Relaxed surfaces of La27MgIr17 (P1)

Miller indices refer to the conventional cell with roughly a = 8.9 Å, b = 8.9 Å, c = 17.4 Å, alpha = 90.0°, beta = 90.0°, gamma = 120.0°. A slab's termination, or an adsorbate's site, needn't be the most stable one. Unless it was free, the lattice is the bulk crystal's, which may come from another functional.

A (01-1) slab (34 Ir, 54 La and 2 Mg atoms, net moment 2.1 μB), relaxed in r2SCAN with the first 32 atoms held:
90
Lattice="8.8988 0 0 4.2511 19.1927 0 0 0 29.7235" pbc="T T F"
Ir 6.301 4.731 12.142
Ir 6.202 17.57 12.084
Ir 10.581 11.083 12.217
La 7.678 10.322 12.788
La 3.207 3.985 12.931
Ir 7.324 0.737 13.008
La 11.969 16.819 12.953
Ir 2.839 7.186 13.071
Ir 7.097 13.462 13.146
La 8.93 6.277 13.232
La 4.246 12.758 13.233
La 8.762 19.084 13.214
La 1.121 0.655 14.109
La 5.527 6.77 14.097
La 9.809 13.496 14.15
La 6.834 3.168 14.638
La 6.683 16.1 14.595
La 10.901 9.631 14.691
Ir 0.985 3.589 14.761
Ir 9.733 16.402 14.755
Mg 5.243 10.084 14.962
Ir 7.991 5.663 16.037
Ir 3.526 11.964 15.991
Ir 7.813 18.572 16
La 10.878 18.892 16.144
La 2.151 6.085 16.151
La 6.563 12.757 16.222
La 3.449 2.295 16.628
La 12.166 15.131 16.654
La 7.752 8.59 16.812
La 8.954 3.021 17.556
La 8.798 15.905 17.566
Mg 6.581 13.251 8.162
La 2.089 3.145 9.148
La 6.489 9.578 9.058
La 10.82 15.871 9.101
Ir 8.281 2.601 9.192
Ir 3.759 8.982 9.21
Ir 8.088 15.255 9.202
La 3.466 11.876 9.52
La 7.984 5.457 9.623
La 7.811 18.184 9.57
La 4.419 6.352 10.347
La 13.141 19.18 10.35
La 8.898 12.8 10.518
La 10.131 8.598 10.642
Ir 6.047 11.948 10.6
La 5.732 2.226 10.693
La 5.608 15.043 10.831
Ir 10.397 18.24 10.826
Ir 1.688 5.518 10.892
Ir 2.731 1.381 11.276
Ir 7.156 7.839 11.275
Ir 11.492 14.188 11.317
La 8.932 3.061 11.924
La 4.379 9.437 11.86
La 8.821 15.899 11.938
Ir 5.933 15.059 17.746
Ir 6.102 2.201 17.779
La 5.643 5.251 17.879
Ir 10.388 8.498 17.911
La 4.275 9.289 17.85
La 10.018 11.722 17.929
La 5.492 18.124 17.865
Ir 7.017 10.927 18.736
Ir 11.394 17.3 18.68
La 4.353 12.563 18.807
Ir 2.595 4.528 18.868
La 8.9 6.172 18.86
La 8.695 19.074 18.861
Ir 1.732 1.417 19.516
Ir 10.534 14.265 19.467
Ir 6.112 7.802 19.657
Ir 7.11 16.607 19.909
Ir 7.305 3.862 19.964
La 7.637 0.59 20.072
Ir 2.668 10.153 20.059
La 7.52 13.452 20.115
La 3.16 6.953 20.223
La 8.788 9.375 20.395
La 4.332 15.655 20.414
La 4.515 2.872 20.512
La 0.967 3.557 21.161
La 9.698 16.618 21.168
La 5.294 10.236 21.298
Ir 5.131 0.262 21.628
La 6.675 6.032 21.622
La 11.172 12.516 21.645
Ir 4.984 13.079 21.569
La 6.687 18.83 21.688

A (01-1) slab (34 Ir, 54 La and 2 Mg atoms, net moment 3 μB), relaxed in r2SCAN with the first 36 atoms held:
90
Lattice="8.8988 0 0 4.2511 19.1927 0 0 0 28.8953" pbc="T T F"
La 7.678 10.322 11.759
La 3.207 3.985 11.902
La 11.969 16.819 11.924
Ir 7.324 0.737 11.979
Ir 2.839 7.186 12.042
Ir 7.097 13.462 12.117
La 8.93 6.277 12.203
La 4.246 12.758 12.204
La 8.762 19.084 12.185
La 1.121 0.655 13.08
La 5.527 6.77 13.068
La 9.809 13.496 13.121
La 6.834 3.168 13.609
La 6.683 16.1 13.566
Ir 0.985 3.589 13.733
La 10.901 9.631 13.662
Ir 9.733 16.402 13.726
Mg 5.243 10.084 13.933
Ir 7.991 5.663 15.008
Ir 3.526 11.964 14.962
Ir 7.813 18.572 14.971
La 2.151 6.085 15.122
La 10.878 18.892 15.115
La 6.563 12.757 15.193
La 3.449 2.295 15.599
La 12.166 15.131 15.625
La 7.752 8.59 15.783
La 8.954 3.021 16.527
La 8.798 15.905 16.537
Ir 6.143 2.195 16.768
La 5.713 5.228 16.752
Ir 10.416 8.559 16.819
La 4.265 9.448 16.817
Ir 5.979 15.072 16.766
La 5.558 18.138 16.787
La 10.073 11.716 16.872
Ir 8.279 2.631 8.142
La 2.072 3.191 8.114
Ir 3.758 9.001 8.126
La 6.427 9.596 8.119
La 10.831 15.976 8.111
Ir 8.122 15.375 8.18
La 7.966 5.48 8.565
La 3.447 11.887 8.605
La 7.806 18.282 8.578
La 8.892 0.016 9.304
La 4.399 6.37 9.275
La 8.769 12.791 9.311
La 10.087 8.625 9.546
La 5.719 2.275 9.646
La 5.595 15.06 9.699
Ir 10.399 18.289 9.835
Ir 1.676 5.543 9.873
Ir 6.008 11.876 9.948
Ir 7.132 7.806 10.246
Ir 2.728 1.423 10.255
Ir 11.481 14.215 10.255
La 8.912 3.079 10.885
La 4.306 9.404 10.857
La 8.781 15.863 10.881
Ir 6.254 4.76 11.035
Ir 10.554 11.112 11.034
Ir 6.146 17.604 11.02
Ir 11.431 17.307 17.643
Ir 6.996 10.959 17.714
Ir 2.592 4.487 17.779
La 4.374 12.647 17.832
La 8.734 19.09 17.845
La 8.92 6.198 17.852
Ir 10.568 14.289 18.431
Ir 1.792 1.471 18.486
Ir 6.196 7.874 18.555
Ir 7.331 3.906 18.928
Ir 7.151 16.639 18.901
La 7.696 0.616 19.035
La 3.235 6.983 18.991
Ir 2.683 10.194 19.055
La 7.557 13.468 19.074
La 8.796 9.396 19.344
La 4.38 15.723 19.411
La 4.55 2.919 19.468
La 9.741 16.638 20.134
La 0.98 3.647 20.156
La 5.287 10.243 20.298
Ir 5.176 0.308 20.575
La 6.669 6.139 20.584
La 11.184 12.543 20.64
Ir 5 13.105 20.554
La 6.723 18.889 20.657
Mg 10.028 7.022 21.715

A (101) slab (34 Ir, 54 La and 2 Mg atoms, net moment 2.8 μB), relaxed in r2SCAN with the first 36 atoms held:
90
Lattice="9.0044 0 0 4.4167 19.0041 0 0 0 28.6646" pbc="T T F"
La 10.381 10.51 11.839
La 5.783 16.58 11.768
Mg 1.987 0.751 11.876
La 5.898 4.167 11.879
Ir 6.276 7.228 11.982
Ir 10.747 13.559 11.956
La 9.4 18.958 12.132
La 9.153 6.412 12.217
La 4.609 12.683 12.152
La 3.597 7.181 13.108
La 8.077 13.476 13.088
La 7.993 0.942 13.177
La 6.765 9.751 13.546
La 11.292 16.055 13.468
Ir 8.13 16.438 13.647
La 2.374 3.628 13.716
Ir 8.245 3.774 13.694
Ir 3.644 10.113 13.688
Ir 10.265 18.684 14.948
Ir 10.196 5.986 14.988
Ir 5.587 12.309 14.976
La 7.029 6.297 15.113
La 11.533 12.604 15.056
La 7.195 18.968 15.149
La 10.24 8.895 15.519
La 5.768 2.658 15.592
La 5.786 15.2 15.552
La 9.21 15.963 16.326
La 9.215 3.298 16.506
La 4.683 9.647 16.466
La 12.603 18.278 16.593
Ir 7.542 8.802 16.653
Ir 3.117 2.516 16.761
La 7.882 11.84 16.769
Ir 12.039 15.266 16.844
La 3.483 5.578 16.869
La 7.109 3.358 8.017
Ir 5.234 9.051 8.124
La 2.512 9.624 8.086
Ir 9.675 15.427 8.122
La 6.981 15.977 8.056
Ir 0.813 2.787 8.16
La 5.498 11.909 8.491
La 10.036 18.266 8.538
La 10.095 5.684 8.556
La 0.204 0.134 9.071
La 9.097 12.782 9.238
La 4.662 6.457 9.285
La 3.482 2.449 9.414
La 12.244 15.051 9.591
La 7.812 8.751 9.656
Ir 7.474 5.63 9.838
Ir 2.905 11.951 9.769
Ir 7.383 18.354 9.856
Ir 6.449 1.597 10.144
Ir 6.331 14.202 10.171
Ir 1.899 7.891 10.272
La 9.125 3.262 10.825
La 4.598 9.514 10.842
La 9.021 15.828 10.842
Ir 2.748 4.855 11.001
Ir 7.221 11.279 10.967
Ir 11.861 17.626 10.985
Ir 11.092 10.996 17.619
Ir 6.63 4.728 17.703
Ir 6.787 17.503 17.666
La 4.929 0.24 17.843
La 9.265 6.519 17.799
La 4.646 12.836 17.769
Ir 7.544 1.75 18.469
Ir 2.975 8.148 18.451
Ir 7.612 14.535 18.451
Ir 6.393 10.417 18.827
Ir 1.923 4.115 18.894
La 10.44 13.375 18.925
La 1.607 1.009 19.034
La 6.051 7.302 19.004
Mg 11.039 16.516 19.033
La 5.067 15.83 19.223
La 9.19 9.547 19.408
La 4.708 3.329 19.458
La 8.358 4.135 20.147
La 3.852 10.444 20.144
La 8.121 16.89 20.305
Ir 4.297 0.636 20.538
Ir 8.596 7.005 20.532
La 6.809 12.747 20.538
Ir 4.111 13.34 20.462
La 2.321 6.462 20.609
La 6.971 0.365 20.787
